Relaxed structures from a DFT study of these cases:
- dimethylbis(methylcyclopentadienyl)hafnium adsorbed on hydroxylated monoclinic ZrO2(-111), with 4.5 bridging OH per nm²
- the reaction O-H* + Hf(MeCp)2Me2 → O-Hf(MeCp)2Me* + CH4 (Hf(MeCp)2Me2 = dimethylbis(methylcyclopentadienyl)hafnium) on hydroxylated monoclinic ZrO2(-111), with 4.5 bridging OH per nm²
- the reaction Hf(MeCp)2Me2 → Hf(MeCp)2Me* + Me* (Hf(MeCp)2Me2 = dimethylbis(methylcyclopentadienyl)hafnium) on hydroxylated monoclinic ZrO2(-111), with 4.5 bridging OH per nm²
- the reaction O-H* + Hf(MeCp)2Me2 → O-Hf(MeCp)Me2* + MeCpH (Hf(MeCp)2Me2 = dimethylbis(methylcyclopentadienyl)hafnium) on hydroxylated monoclinic ZrO2(-111), with 4.5 bridging OH per nm²

They can include metastable forms and reference structures, such as a clean host or a free molecule. Learned potentials proposed many of the starting structures, and made any amorphous part.

A slab (C14H32HfO78Zr36), relaxed in r2SCAN+rVV10 with the first 45 atoms held:
161
Lattice="11.9703 0 0 -4.9808 11.1149 0 0 0 32.5" pbc="T T F"
H 0.136 2.003 6.001
H 6.455 5.707 6.001
H 0.808 9.414 6
H 7.439 2.71 6.131
H 1.79 6.416 6.131
H -3.862 10.115 6.135
O -0.314 2.757 6.399
O 6.005 6.461 6.4
O 0.357 10.167 6.4
O 7.946 3.331 6.665
O 2.297 7.037 6.664
O -3.355 10.739 6.665
O 10.665 0.424 7.316
O 5.014 4.129 7.315
O -0.636 7.834 7.316
O 4.15 0.677 7.63
O 8.146 0.699 7.563
Zr 9.684 2.355 7.648
O -1.501 4.382 7.631
O 2.496 4.404 7.561
Zr 4.033 6.059 7.648
O -3.154 8.109 7.562
O 4.819 8.087 7.63
Zr -1.617 9.764 7.648
Zr 3.741 2.632 8.046
Zr -1.91 6.337 8.046
Zr 4.411 10.042 8.046
Zr 6.226 0.108 8.101
Zr 0.575 3.813 8.1
Zr 6.894 7.518 8.101
O 1.75 2.014 8.175
O 8.07 5.719 8.178
O 2.42 9.424 8.178
Zr 0.501 0.4 8.405
Zr 6.821 4.106 8.405
Zr 1.17 7.811 8.405
O 5.89 2.14 8.743
O 0.24 5.845 8.743
O 6.559 9.55 8.743
O -0.659 2.231 9.026
O 5.661 5.936 9.027
O 0.01 9.641 9.027
O 8.57 3.07 9.241
O 2.919 6.775 9.241
O -2.731 10.48 9.24
O 3.797 3.008 9.988
O -1.847 6.727 9.986
O 4.469 10.434 9.983
O 6.682 0.198 10.317
O 1.036 3.898 10.319
O 7.351 7.604 10.312
O 0.245 0.318 10.547
O 6.562 4.02 10.545
O 0.908 7.725 10.544
Zr 5.564 2.033 10.844
Zr 6.223 9.446 10.849
Zr -0.09 5.736 10.851
O 4.249 0.462 11.027
O -1.407 4.173 10.996
O 4.915 7.871 11.008
Zr -0.281 2.339 11.175
Zr 6.037 6.045 11.166
Zr 0.392 9.75 11.166
Zr 8.622 3.563 11.256
Zr 2.968 7.26 11.255
Zr -2.678 10.964 11.272
O 9.746 1.733 11.425
O 4.089 5.429 11.412
O -1.55 9.138 11.44
Zr 8.431 0.161 11.583
Zr 2.773 3.865 11.584
Zr -2.876 7.568 11.571
O 1.79 1.866 11.889
O 8.099 5.589 11.876
O 2.448 9.287 11.866
O 7.308 1.998 12.111
O 1.65 5.7 12.11
O -3.994 9.402 12.087
O 4.541 2.887 12.437
O 5.177 10.274 12.436
O -1.113 6.591 12.452
O -0.21 2.888 13.181
O 6.095 6.52 13.193
O 0.458 10.246 13.208
O 8.999 3.688 13.388
O 3.345 7.358 13.387
O -2.295 11.058 13.457
O 8.101 0.05 13.691
O 2.439 3.754 13.687
O -3.189 7.476 13.678
Zr 1.533 1.776 14.021
Zr 7.846 5.491 14.02
Zr 2.231 9.179 14.011
O 0.218 0.201 14.086
O 6.594 3.878 14.242
O 0.919 7.6 14.224
Zr 7.786 2.097 14.317
Zr 2.097 5.792 14.322
Zr -3.571 9.489 14.296
Zr 4.6 3.274 14.372
Zr -1.067 7.017 14.391
Zr 5.25 10.685 14.39
O 9.84 1.551 14.751
Zr -1.342 3.578 14.765
O 4.172 5.219 14.792
Zr 4.968 7.248 14.773
O 6.479 8.876 14.752
Zr -0.578 10.992 14.795
O 5.855 1.496 14.854
O 0.174 5.229 14.876
O -1.548 8.988 14.947
O 3.335 1.763 15.101
O -2.331 5.505 15.116
O 3.995 9.157 15.117
O 0.376 2.558 15.738
O 6.686 6.232 15.744
O 1.156 9.94 15.712
O 8.67 3.161 16.022
O 2.975 6.847 16.021
H 0.808 0.015 16.081
O -3.367 10.601 16.151
H 0.89 3.109 16.336
H 8.219 3.906 16.433
H 7.153 6.693 16.445
H 2.526 7.604 16.415
H 1.595 10.428 16.413
H -1.18 9.986 16.848
H 6.181 9.937 16.894
H 11.25 0.605 16.956
H -3.385 7.735 17.011
H 3.78 0.695 17.072
C -1.195 10.824 17.548
C 6.382 10.795 17.543
H 5.74 8.143 17.596
H 2.476 2.558 17.911
C -3.375 8.091 18.034
H -0.318 10.738 18.195
H 5.592 10.829 18.302
H -0.148 2.135 18.357
H -1.19 8.319 18.374
Hf -3.375 10.627 18.421
C 6.056 7.939 18.621
C 2.037 2.014 18.737
C -2.198 8.409 18.745
H 5.922 6.87 18.806
C 7.473 8.332 18.87
C 0.668 1.793 18.971
H 4.79 1.748 19.101
H 5.374 8.481 19.277
C 2.783 1.389 19.778
C 4.248 1.53 20.021
C -2.577 8.899 20.009
C 0.55 0.987 20.129
C 7.975 8.856 20.082
H 4.676 0.628 20.462
H 11.596 0.636 20.562
C 1.854 0.765 20.632
H 4.431 2.355 20.716
H -1.904 9.227 20.786
H 7.371 9.139 20.932
H 2.102 0.211 21.525

A slab (C8H24HfO78Zr36), relaxed in r2SCAN+rVV10 with the first 45 atoms held:
147
Lattice="11.9703 0 0 -4.9808 11.1149 0 0 0 32.5" pbc="T T F"
H 0.136 2.003 6.001
H 6.455 5.707 6.001
H 0.808 9.414 6
H 7.439 2.711 6.131
H 1.79 6.416 6.131
H -3.862 10.115 6.135
O -0.314 2.757 6.399
O 6.005 6.461 6.4
O 0.357 10.167 6.4
O 7.946 3.331 6.665
O 2.297 7.037 6.664
O -3.355 10.739 6.665
O 10.665 0.424 7.316
O 5.014 4.129 7.315
O -0.636 7.834 7.316
O 4.149 0.677 7.63
O 8.146 0.699 7.563
Zr 9.684 2.355 7.648
O -1.501 4.382 7.631
O 2.496 4.404 7.561
Zr 4.033 6.059 7.648
O -3.155 8.109 7.562
O 4.819 8.087 7.63
Zr -1.617 9.764 7.648
Zr 3.741 2.632 8.046
Zr -1.91 6.337 8.046
Zr 4.411 10.042 8.046
Zr 6.226 0.108 8.101
Zr 0.575 3.813 8.1
Zr 6.894 7.518 8.101
O 1.751 2.014 8.175
O 8.07 5.719 8.178
O 2.42 9.424 8.178
Zr 0.501 0.4 8.405
Zr 6.821 4.106 8.405
Zr 1.17 7.811 8.405
O 5.89 2.14 8.743
O 0.24 5.845 8.743
O 6.559 9.55 8.743
O -0.659 2.231 9.026
O 5.661 5.936 9.027
O 0.01 9.641 9.027
O 8.57 3.07 9.241
O 2.919 6.775 9.241
O -2.731 10.48 9.241
O 3.789 2.991 9.999
O -1.846 6.722 9.99
O 4.457 10.421 9.979
O 6.675 0.202 10.309
O 1.038 3.889 10.334
O 7.349 7.59 10.306
O 0.248 0.323 10.54
O 6.563 4.019 10.545
O 0.912 7.72 10.542
Zr 5.555 2.03 10.848
Zr 6.229 9.439 10.842
Zr -0.092 5.738 10.86
O -1.398 4.176 11.028
O 4.921 7.874 11.047
O 4.243 0.46 11.052
Zr 0.399 9.741 11.14
Zr -0.28 2.334 11.175
Zr 6.042 6.035 11.169
Zr 8.62 3.567 11.259
Zr 2.973 7.25 11.253
Zr -2.688 10.946 11.286
O 9.732 1.75 11.394
O 4.078 5.418 11.395
O -1.541 9.136 11.44
Zr 8.428 0.178 11.572
Zr 2.774 3.85 11.607
Zr -2.874 7.57 11.577
O 1.779 1.84 11.929
O 8.111 5.59 11.886
O 2.459 9.282 11.861
O 7.299 2.004 12.116
O 1.653 5.694 12.121
O -4.002 9.393 12.062
O 5.228 10.395 12.397
O 4.555 2.895 12.461
O -1.096 6.611 12.462
O -0.24 2.785 13.209
O 6.067 6.407 13.189
O 0.481 10.263 13.165
O 8.978 3.675 13.398
O 3.343 7.36 13.389
O -2.377 11.006 13.505
O 8.095 0.039 13.672
O 2.429 3.732 13.711
O -3.172 7.468 13.683
Zr 7.827 5.486 14.036
Zr 2.237 9.172 14.006
Zr 1.496 1.746 14.069
O 0.922 7.61 14.236
Zr 7.793 2.095 14.326
Zr 2.096 5.783 14.323
Zr 4.591 3.251 14.405
O 6.595 3.879 14.363
Zr -1.063 7.023 14.412
O 6.33 8.814 14.419
Zr -3.63 9.403 14.398
Zr 5.24 10.655 14.355
O 0.272 0.131 14.504
Zr -0.562 10.961 14.708
O 5.858 1.477 14.846
O 9.825 1.53 14.76
Zr -1.356 3.561 14.793
O 0.172 5.224 14.839
O 4.168 5.197 14.811
Zr 4.96 7.242 14.766
O -1.471 9.043 14.962
O 3.32 1.706 15.111
O -2.322 5.493 15.117
O 3.969 9.191 15.159
O 6.756 6.416 15.746
O 1.144 9.958 15.725
O 0.373 2.617 15.774
O 8.705 3.149 16.041
O 2.965 6.847 16.016
H 7.266 7.159 16.12
H 0.881 3.209 16.337
H 1.655 10.561 16.275
H 8.248 3.894 16.448
H 2.52 7.608 16.405
O -3.817 8.971 16.372
H 3.154 0.434 17.009
H -0.417 6.316 17.025
H -0.028 8.06 17.001
H -0.568 10.282 17.294
C -0.241 7.199 17.646
H 8.982 6.172 17.654
C -1.447 10.79 17.71
Hf -3.065 9.291 18.094
H 0.675 6.998 18.209
H 0.1 0.215 18.386
C -2.682 6.839 18.449
H 3.884 0.234 18.585
C -1.4 7.428 18.566
C -4.607 10.527 19.085
H 6.441 9.991 19.333
C 8.487 7.296 19.526
H 7.455 7.033 19.705
C -1.414 8.247 19.725
H -4.255 11.002 20.008
H -0.582 8.835 20.085
C -2.692 8.156 20.322
H -3.02 8.673 21.212

A slab (C8H24HfO78Zr36), relaxed in r2SCAN+rVV10 with the first 45 atoms held:
147
Lattice="11.9703 0 0 -4.9808 11.1149 0 0 0 32.5" pbc="T T F"
H 0.136 2.003 6.001
H 6.455 5.707 6.001
H 0.808 9.414 6
H 7.439 2.71 6.131
H 1.79 6.416 6.131
H -3.862 10.115 6.135
O -0.314 2.757 6.399
O 6.005 6.461 6.4
O 0.357 10.167 6.4
O 7.946 3.331 6.665
O 2.297 7.037 6.664
O -3.355 10.739 6.665
O 10.665 0.424 7.316
O 5.014 4.129 7.315
O -0.636 7.834 7.316
O 4.15 0.677 7.63
O 8.146 0.699 7.563
Zr 9.684 2.355 7.648
O -1.501 4.382 7.631
O 2.496 4.404 7.561
Zr 4.033 6.059 7.648
O -3.154 8.109 7.562
O 4.819 8.087 7.63
Zr -1.617 9.764 7.648
Zr 3.741 2.632 8.046
Zr -1.91 6.337 8.046
Zr 4.411 10.042 8.046
Zr 6.226 0.108 8.101
Zr 0.575 3.813 8.1
Zr 6.894 7.518 8.101
O 1.75 2.014 8.175
O 8.07 5.719 8.178
O 2.42 9.424 8.178
Zr 0.501 0.4 8.405
Zr 6.821 4.106 8.405
Zr 1.17 7.811 8.405
O 5.89 2.14 8.743
O 0.24 5.845 8.743
O 6.559 9.55 8.743
O -0.659 2.231 9.026
O 5.661 5.936 9.027
O 0.01 9.641 9.027
O 8.57 3.07 9.241
O 2.919 6.775 9.241
O -2.731 10.48 9.241
O 3.784 2.979 9.999
O -1.847 6.715 9.99
O 4.457 10.423 9.976
O 6.668 0.201 10.314
O 1.041 3.881 10.334
O 7.347 7.588 10.303
O 0.251 0.323 10.539
O 6.565 4.021 10.544
O 0.911 7.72 10.546
Zr 5.555 2.03 10.846
Zr 6.225 9.439 10.837
Zr -0.086 5.735 10.858
O -1.395 4.176 11.03
O 4.248 0.458 11.094
O 4.92 7.876 11.05
Zr -0.278 2.33 11.175
Zr 6.04 6.036 11.166
Zr 0.397 9.743 11.17
Zr 8.622 3.57 11.255
Zr 2.969 7.249 11.251
Zr -2.686 10.938 11.293
O 9.732 1.753 11.391
O 4.075 5.418 11.385
O -1.551 9.133 11.428
Zr 8.426 0.18 11.564
Zr 2.774 3.85 11.606
Zr -2.871 7.568 11.57
O 1.784 1.823 11.946
O 8.112 5.593 11.891
O 2.464 9.284 11.854
O 7.299 2.007 12.11
O 1.652 5.691 12.122
O -4.01 9.392 12.055
O 4.563 2.917 12.449
O 5.233 10.412 12.388
O -1.082 6.617 12.456
O -0.233 2.784 13.204
O 6.064 6.407 13.184
O 0.438 10.151 13.215
O 8.975 3.663 13.394
O 3.324 7.347 13.39
O -2.387 10.964 13.559
O 8.088 0.037 13.66
O 2.423 3.728 13.703
O -3.131 7.488 13.679
Zr 7.814 5.491 14.034
Zr 2.215 9.161 14
Zr 1.495 1.742 14.081
Zr 7.798 2.096 14.316
Zr 2.098 5.766 14.332
O 0.922 7.578 14.306
Zr 5.21 10.651 14.347
Zr 4.589 3.257 14.391
O 6.601 3.885 14.376
Zr -1.052 6.982 14.411
O 6.303 8.814 14.372
Zr -3.699 9.392 14.383
O 0.248 0.131 14.567
O 5.856 1.485 14.803
O 9.815 1.52 14.773
Zr -1.357 3.56 14.781
O 0.145 5.199 14.781
O 4.172 5.198 14.788
Zr 4.945 7.234 14.769
Zr -0.562 11.006 14.814
O 3.321 1.731 15.091
O -2.331 5.484 15.094
O -1.465 9.029 15.191
O 3.964 9.184 15.158
O 6.755 6.437 15.732
O 1.216 9.97 15.707
O 0.354 2.623 15.776
O 8.706 3.143 16.044
O 2.993 6.824 16.022
H 7.263 7.186 16.112
O -3.788 8.841 16.318
H 1.741 10.507 16.307
H 0.144 1.912 16.392
H 8.244 3.888 16.445
H 2.55 7.584 16.414
H -0.195 6.483 16.88
H 4.997 0.628 16.954
C 4.107 0.071 17.283
Hf -2.129 9.124 17.278
H 9.17 6.063 17.424
H 3.402 0.835 17.602
C -0.789 6.999 17.629
H 1.484 8.825 17.747
H 1.212 0.152 18.034
C -2.137 6.709 17.977
H -0.492 10.7 18.199
C -0.258 7.899 18.598
C -3.337 10.461 18.646
C 1.154 8.379 18.687
H 1.827 7.55 18.919
C -2.455 7.459 19.123
H -4.184 9.899 19.056
C -1.3 8.191 19.502
H 1.263 9.127 19.472
H -2.819 10.938 19.483
H 8.553 7.499 19.609
H -1.229 8.867 20.341

A slab (H12O78Zr36), relaxed in r2SCAN+rVV10 with the first 45 atoms held:
126
Lattice="11.9703 0 0 -4.9808 11.1149 0 0 0 32.5" pbc="T T F"
H 0.136 2.003 6.001
H 6.455 5.707 6.001
H 0.808 9.414 6
H 7.439 2.71 6.131
H 1.79 6.416 6.131
H -3.862 10.115 6.135
O -0.314 2.757 6.399
O 6.005 6.461 6.4
O 0.357 10.167 6.4
O 7.946 3.331 6.665
O 2.297 7.037 6.664
O -3.355 10.739 6.665
O 10.665 0.424 7.316
O 5.014 4.129 7.315
O -0.636 7.834 7.316
O 4.15 0.677 7.63
O 8.146 0.699 7.563
Zr 9.684 2.355 7.648
O -1.501 4.382 7.631
O 2.496 4.404 7.561
Zr 4.033 6.059 7.648
O -3.154 8.109 7.562
O 4.819 8.087 7.63
Zr -1.617 9.764 7.648
Zr 3.741 2.632 8.046
Zr -1.91 6.337 8.046
Zr 4.411 10.042 8.046
Zr 6.226 0.108 8.101
Zr 0.575 3.813 8.1
Zr 6.894 7.518 8.101
O 1.75 2.014 8.175
O 8.07 5.719 8.178
O 2.42 9.424 8.178
Zr 0.501 0.4 8.405
Zr 6.821 4.106 8.405
Zr 1.17 7.811 8.405
O 5.89 2.14 8.743
O 0.24 5.845 8.743
O 6.559 9.55 8.743
O -0.659 2.231 9.026
O 5.661 5.936 9.027
O 0.01 9.641 9.027
O 8.57 3.07 9.241
O 2.919 6.775 9.241
O -2.731 10.48 9.24
O 3.79 2.998 10
O -1.847 6.727 9.99
O 4.459 10.424 9.979
O 6.678 0.2 10.308
O 1.04 3.892 10.333
O 7.349 7.589 10.303
O 0.247 0.325 10.54
O 6.563 4.02 10.547
O 0.912 7.718 10.542
Zr 5.553 2.029 10.85
Zr 6.233 9.436 10.837
Zr -0.092 5.738 10.859
O 4.241 0.461 11.041
O -1.4 4.178 11.022
O 4.92 7.872 11.04
Zr 0.399 9.738 11.127
Zr -0.278 2.338 11.176
Zr 6.042 6.037 11.171
Zr 8.619 3.566 11.259
Zr 2.974 7.247 11.258
Zr -2.693 10.951 11.285
O 9.736 1.745 11.405
O 4.083 5.417 11.406
O -1.542 9.142 11.444
Zr 8.427 0.174 11.572
Zr 2.774 3.849 11.612
Zr -2.879 7.579 11.58
O 1.778 1.848 11.927
O 8.109 5.592 11.887
O 2.462 9.277 11.863
O 7.302 2.003 12.112
O 1.653 5.691 12.128
O -4.01 9.396 12.059
O 5.229 10.369 12.404
O 4.549 2.88 12.469
O -1.1 6.62 12.456
O 0.501 10.283 13.138
O -0.225 2.814 13.203
O 6.077 6.451 13.192
O 8.99 3.674 13.396
O 3.342 7.359 13.396
O -2.385 11.024 13.487
O 8.101 0.044 13.672
O 2.438 3.726 13.724
O -3.176 7.482 13.69
Zr 7.832 5.489 14.034
Zr 2.234 9.173 14.012
Zr 1.508 1.762 14.075
Zr 7.802 2.1 14.326
O 6.596 3.881 14.33
Zr 2.095 5.778 14.342
O 0.926 7.614 14.255
Zr 4.596 3.245 14.415
Zr -1.067 7.027 14.401
Zr -3.596 9.425 14.432
Zr 5.242 10.659 14.352
O 0.272 0.152 14.515
O 6.354 8.833 14.562
Zr -0.553 10.96 14.661
O 5.875 1.484 14.848
O 9.831 1.523 14.789
Zr -1.345 3.586 14.783
O 0.157 5.228 14.798
O 4.181 5.196 14.805
Zr 4.96 7.241 14.774
O -1.46 9.058 14.929
O 3.339 1.672 15.133
O -2.328 5.509 15.109
O 3.96 9.197 15.156
O 1.102 9.984 15.731
O 0.363 2.633 15.774
O 6.749 6.366 15.754
O 8.711 3.17 16.036
O 2.986 6.845 16.019
H 7.301 7.032 16.194
H 1.626 10.606 16.246
H 0.134 1.905 16.363
H 8.269 3.923 16.444
H 2.537 7.595 16.425
O -3.638 9.216 16.44
H 7.504 9.37 16.902

A slab (C13H28HfO78Zr36), relaxed in r2SCAN+rVV10 with the first 45 atoms held:
156
Lattice="11.9703 0 0 -4.9808 11.1149 0 0 0 32.5" pbc="T T F"
H 0.136 2.003 6.001
H 6.455 5.707 6.001
H 0.808 9.414 6
H 7.439 2.71 6.131
H 1.79 6.416 6.131
H -3.862 10.115 6.135
O -0.314 2.757 6.399
O 6.005 6.461 6.4
O 0.357 10.167 6.4
O 7.946 3.331 6.665
O 2.297 7.037 6.664
O -3.355 10.739 6.665
O 10.665 0.424 7.316
O 5.014 4.129 7.315
O -0.636 7.834 7.316
O 4.15 0.677 7.63
O 8.146 0.699 7.563
Zr 9.684 2.355 7.648
O -1.501 4.382 7.631
O 2.496 4.404 7.561
Zr 4.033 6.059 7.648
O -3.154 8.109 7.562
O 4.819 8.087 7.63
Zr -1.617 9.764 7.648
Zr 3.741 2.632 8.046
Zr -1.91 6.337 8.046
Zr 4.411 10.042 8.046
Zr 6.226 0.108 8.101
Zr 0.575 3.813 8.1
Zr 6.894 7.518 8.101
O 1.75 2.014 8.175
O 8.07 5.719 8.178
O 2.42 9.424 8.178
Zr 0.501 0.4 8.405
Zr 6.821 4.106 8.405
Zr 1.17 7.811 8.405
O 5.89 2.14 8.743
O 0.24 5.845 8.743
O 6.559 9.55 8.743
O -0.659 2.231 9.026
O 5.661 5.936 9.027
O 0.01 9.641 9.027
O 8.57 3.07 9.241
O 2.919 6.775 9.241
O -2.731 10.48 9.24
O 3.788 2.99 10
O -1.848 6.723 9.987
O 4.457 10.421 9.979
O 6.675 0.201 10.31
O 1.04 3.888 10.332
O 7.347 7.588 10.303
O 0.248 0.324 10.539
O 6.562 4.017 10.545
O 0.912 7.72 10.543
Zr 5.554 2.03 10.849
Zr 6.231 9.438 10.839
Zr -0.09 5.736 10.856
O -1.398 4.176 11.027
O 4.243 0.46 11.058
O 4.921 7.874 11.051
Zr 0.398 9.742 11.142
Zr -0.279 2.335 11.173
Zr 6.04 6.034 11.167
Zr 8.619 3.565 11.259
Zr 2.971 7.247 11.256
Zr -2.691 10.945 11.29
O 9.733 1.749 11.396
O 4.077 5.417 11.393
O -1.543 9.139 11.441
Zr 8.426 0.177 11.572
Zr 2.774 3.851 11.611
Zr -2.879 7.576 11.573
O 1.779 1.84 11.931
O 8.109 5.587 11.885
O 2.461 9.28 11.864
O 7.3 2.003 12.118
O 1.651 5.691 12.125
O -4.006 9.395 12.058
O -1.098 6.619 12.446
O 5.238 10.399 12.394
O 4.559 2.899 12.463
O -0.232 2.792 13.204
O 6.064 6.408 13.189
O 0.487 10.261 13.167
O 8.982 3.668 13.401
O 3.336 7.353 13.394
O -2.395 11.01 13.512
O 8.102 0.038 13.672
O 2.428 3.728 13.715
O -3.181 7.467 13.674
Zr 7.823 5.487 14.032
Zr 2.232 9.169 14.01
Zr 1.501 1.754 14.073
Zr 7.803 2.091 14.335
Zr 2.093 5.773 14.343
O 0.927 7.601 14.262
Zr 5.241 10.647 14.348
Zr 4.598 3.247 14.409
O 6.602 3.877 14.375
Zr -1.067 7.02 14.387
O 6.333 8.814 14.441
Zr -3.619 9.394 14.431
O 0.28 0.131 14.585
Zr -0.563 10.956 14.713
O 9.833 1.516 14.789
Zr -1.347 3.581 14.785
O 0.153 5.216 14.797
O 4.173 5.192 14.811
Zr 4.957 7.236 14.764
O 5.871 1.474 14.855
O -1.455 9.033 14.919
O 3.333 1.7 15.1
O -2.332 5.505 15.109
O 3.968 9.192 15.158
O 1.141 9.954 15.731
O 0.354 2.626 15.785
O 6.756 6.419 15.754
O 8.724 3.156 16.049
O 2.985 6.845 16.024
H 7.271 7.171 16.106
H 0.073 1.88 16.327
H 1.645 10.566 16.277
H 8.272 3.909 16.446
H 2.539 7.606 16.412
O -3.757 8.934 16.382
H 3.041 0.364 16.914
H 6.44 11.09 17.026
H -2.766 6.341 17.235
H -0.768 10.113 17.157
H -0.526 7.798 17.518
C -1.54 10.739 17.618
C 6.785 10.915 18.034
C -2.485 6.911 18.109
Hf -3.226 9.331 18.197
H 1.328 1.393 18.317
C -1.308 7.668 18.255
H 3.926 0.203 18.41
H 6.836 6.209 18.633
H 5.648 9.095 18.638
C 0.804 0.527 18.698
C 6.393 9.843 18.867
C 8.698 7.065 19.279
C -1.336 8.282 19.532
C 7.402 6.369 19.553
H -0.58 8.939 19.937
H 7.582 5.387 20.001
C -3.955 11.047 19.97
C 7.138 9.945 20.068
H 6.776 6.932 20.247
C -2.533 7.895 20.168
H 2.851 0.885 20.576
H 7.051 9.287 20.92
C 1.969 0.421 21.019
H -2.843 8.185 21.16
H 1.49 1.172 21.654
H -2.678 10.725 21.669

A slab (C13H28HfO78Zr36), relaxed in r2SCAN+rVV10 with the first 45 atoms held:
156
Lattice="11.9703 0 0 -4.9808 11.1149 0 0 0 32.5" pbc="T T F"
H 0.136 2.003 6.001
H 6.455 5.707 6.001
H 0.808 9.414 6
H 7.439 2.71 6.131
H 1.79 6.416 6.131
H -3.862 10.115 6.135
O -0.314 2.757 6.399
O 6.005 6.461 6.4
O 0.357 10.167 6.4
O 7.946 3.331 6.665
O 2.297 7.037 6.664
O -3.355 10.739 6.665
O 10.665 0.424 7.316
O 5.014 4.129 7.315
O -0.636 7.834 7.316
O 4.15 0.677 7.63
O 8.146 0.699 7.563
Zr 9.684 2.355 7.648
O -1.501 4.382 7.631
O 2.496 4.404 7.561
Zr 4.033 6.059 7.648
O -3.154 8.109 7.562
O 4.819 8.087 7.63
Zr -1.617 9.764 7.648
Zr 3.741 2.632 8.046
Zr -1.91 6.337 8.046
Zr 4.411 10.042 8.046
Zr 6.226 0.108 8.101
Zr 0.575 3.813 8.1
Zr 6.894 7.518 8.101
O 1.75 2.014 8.175
O 8.07 5.719 8.178
O 2.42 9.424 8.178
Zr 0.501 0.4 8.405
Zr 6.821 4.106 8.405
Zr 1.17 7.811 8.405
O 5.89 2.14 8.743
O 0.24 5.845 8.743
O 6.559 9.55 8.743
O -0.659 2.231 9.026
O 5.661 5.936 9.027
O 0.01 9.641 9.027
O 8.57 3.07 9.241
O 2.919 6.775 9.241
O -2.731 10.48 9.24
O 3.788 2.991 9.999
O -1.846 6.722 9.988
O 4.457 10.422 9.979
O 6.675 0.201 10.31
O 1.039 3.888 10.334
O 7.348 7.589 10.304
O 0.248 0.323 10.54
O 6.561 4.017 10.545
O 0.913 7.721 10.543
Zr 5.554 2.029 10.848
Zr 6.23 9.439 10.841
Zr -0.09 5.737 10.855
O -1.398 4.175 11.028
O 4.921 7.875 11.046
O 4.243 0.459 11.055
Zr 0.399 9.743 11.145
Zr -0.281 2.334 11.174
Zr 6.04 6.034 11.166
Zr 8.619 3.564 11.258
Zr 2.972 7.252 11.254
Zr -2.689 10.943 11.289
O 9.732 1.748 11.394
O 4.076 5.42 11.395
O -1.541 9.136 11.442
Zr 8.427 0.177 11.572
Zr 2.774 3.852 11.608
Zr -2.878 7.573 11.573
O 1.779 1.839 11.93
O 8.109 5.587 11.881
O 2.461 9.284 11.864
O 7.298 2.002 12.117
O 1.652 5.695 12.123
O -4.003 9.394 12.059
O 5.232 10.396 12.398
O 4.555 2.897 12.46
O -1.096 6.609 12.451
O -0.24 2.784 13.211
O 6.064 6.408 13.186
O 0.489 10.269 13.17
O 8.977 3.666 13.397
O 3.346 7.364 13.391
O -2.378 11.01 13.514
O 8.102 0.043 13.676
O 2.427 3.736 13.711
O -3.18 7.461 13.673
Zr 7.825 5.485 14.027
Zr 2.236 9.177 14.013
Zr 1.5 1.745 14.065
O 0.928 7.608 14.231
Zr 7.794 2.093 14.332
Zr 2.098 5.786 14.328
Zr 4.593 3.252 14.404
O 6.596 3.878 14.365
Zr -1.059 7.021 14.392
O 6.33 8.815 14.433
Zr -3.62 9.389 14.422
Zr 5.244 10.655 14.354
O 0.278 0.131 14.534
Zr -0.565 10.96 14.719
O 9.832 1.529 14.779
Zr -1.357 3.562 14.793
O 4.17 5.197 14.817
Zr 4.962 7.243 14.763
O 5.86 1.478 14.853
O 0.177 5.236 14.868
O -1.453 9.025 14.913
O 3.321 1.716 15.112
O -2.321 5.488 15.096
O 3.971 9.198 15.168
O 6.764 6.42 15.745
O 1.137 9.95 15.734
O 0.385 2.635 15.778
O 8.704 3.156 16.046
O 2.976 6.853 16.02
H 7.285 7.174 16.089
H 0.884 3.285 16.283
H 1.639 10.545 16.299
H 8.25 3.909 16.442
H 2.53 7.615 16.407
O -3.767 8.893 16.36
H 2.955 0.346 16.898
H -0.093 0.612 16.994
H -0.884 10.061 17.088
H -2.569 6.385 17.206
C -1.606 10.717 17.585
H -0.459 7.943 17.797
H 5.571 9.505 17.781
C -0.012 0.111 17.95
H 2.076 2.015 18.062
C -2.422 6.945 18.12
Hf -3.297 9.328 18.186
H 6.86 6.118 18.333
H 3.91 0.161 18.357
C -1.316 7.758 18.43
C 6.283 10.069 18.368
C 0.841 0.528 19.002
C 1.641 1.787 19.036
C 8.62 7.011 19.192
H 1.001 2.627 19.318
C 7.359 6.214 19.299
H 7.581 5.202 19.653
C -1.537 8.329 19.71
C 6.72 9.746 19.673
H 2.452 1.728 19.763
H 6.657 6.656 20.007
C -4.292 10.717 20.061
C -2.777 7.853 20.183
H -0.878 9.014 20.221
H 6.371 8.919 20.273
H -3.771 10.755 21.007
H -3.232 8.101 21.13
